Relaxed crystal structures

BaLaAg2O4 (P4/mmm), relaxed in r2SCAN:
{"group": "P4/mmm", "cell": {"a": 4.31, "c": 6.896}, "sites": [["La", "1a", 0, 0, 0], ["Ba", "1b", 0, 0, 0.5], ["Ag", "2h", 0.5, 0.5, 0.2261], ["O", "4i", 0, 0.5, 0.2224]]}

BaSrLa2O4 (P4/mmm), relaxed in r2SCAN:
{"group": "P4/mmm", "cell": {"a": 5.241, "c": 5.231}, "sites": [["Sr", "1a", 0, 0, 0], ["Ba", "1c", 0.5, 0.5, 0], ["La", "2e", 0, 0.5, 0.5], ["O", "1b", 0, 0, 0.5], ["O", "1d", 0.5, 0.5, 0.5], ["O", "2f", 0, 0.5, 0]]}

Ca2LaNdO4 (Imma), relaxed in r2SCAN:
{"group": "Imma", "cell": {"a": 6.992, "b": 7.004, "c": 9.897}, "sites": [["La", "4a", 0, 0, 0], ["Nd", "4c", 0.25, 0.25, 0.25], ["Ca", "4b", 0, 0, 0.5], ["Ca", "4d", 0.25, 0.25, 0.75], ["O", "8h", 0, -0.0112, 0.258], ["O", "8i", 0.2649, 0.25, -0.0053]]}

BaSrAg2O4 (P4/mmm), relaxed in r2SCAN:
{"group": "P4/mmm", "cell": {"a": 4.233, "c": 7.041}, "sites": [["Sr", "1a", 0, 0, 0], ["Ba", "1b", 0, 0, 0.5], ["Ag", "2h", 0.5, 0.5, 0.2305], ["O", "4i", 0, 0.5, 0.2353]]}

BaLaPd2O4 (P4/mmm), relaxed in r2SCAN:
{"group": "P4/mmm", "cell": {"a": 4.145, "c": 7.074}, "sites": [["La", "1a", 0, 0, 0], ["Ba", "1b", 0, 0, 0.5], ["Pd", "2h", 0.5, 0.5, 0.2313], ["O", "4i", 0, 0.5, 0.2213]]}

CaLaAg2O4 (P4/mmm), relaxed in r2SCAN:
{"group": "P4/mmm", "cell": {"a": 4.245, "c": 6.398}, "sites": [["La", "1a", 0, 0, 0], ["Ca", "1b", 0, 0, 0.5], ["Ag", "2h", 0.5, 0.5, 0.2595], ["O", "4i", 0, 0.5, 0.2453]]}

CaLaAg2O4 (P4/mmm), relaxed in PBEsol:
{"group": "P4/mmm", "cell": {"a": 4.213, "c": 6.352}, "sites": [["La", "1a", 0, 0, 0], ["Ca", "1b", 0, 0, 0.5], ["Ag", "2h", 0.5, 0.5, 0.2563], ["O", "4i", 0, 0.5, 0.2448]]}

Tl2HgCdO4 (P4/mmm), relaxed in r2SCAN:
{"group": "P4/mmm", "cell": {"a": 4.995, "c": 4.784}, "sites": [["Cd", "1a", 0, 0, 0], ["Hg", "1c", 0.5, 0.5, 0], ["Tl", "2e", 0, 0.5, 0.5], ["O", "1b", 0, 0, 0.5], ["O", "1d", 0.5, 0.5, 0.5], ["O", "2f", 0, 0.5, 0]]}

Tl2HgInO4 (P4/mmm), relaxed in r2SCAN:
{"group": "P4/mmm", "cell": {"a": 4.97, "c": 4.954}, "sites": [["In", "1a", 0, 0, 0], ["Hg", "1c", 0.5, 0.5, 0], ["Tl", "2e", 0, 0.5, 0.5], ["O", "1b", 0, 0, 0.5], ["O", "1d", 0.5, 0.5, 0.5], ["O", "2f", 0, 0.5, 0]]}

Tl3HgO4 (Pm-3m), relaxed in r2SCAN:
{"group": "Pm-3m", "cell": {"a": 5.006}, "sites": [["Tl", "3c", 0, 0.5, 0.5], ["Hg", "1a", 0, 0, 0], ["O", "1b", 0.5, 0.5, 0.5], ["O", "3d", 0.5, 0, 0]]}
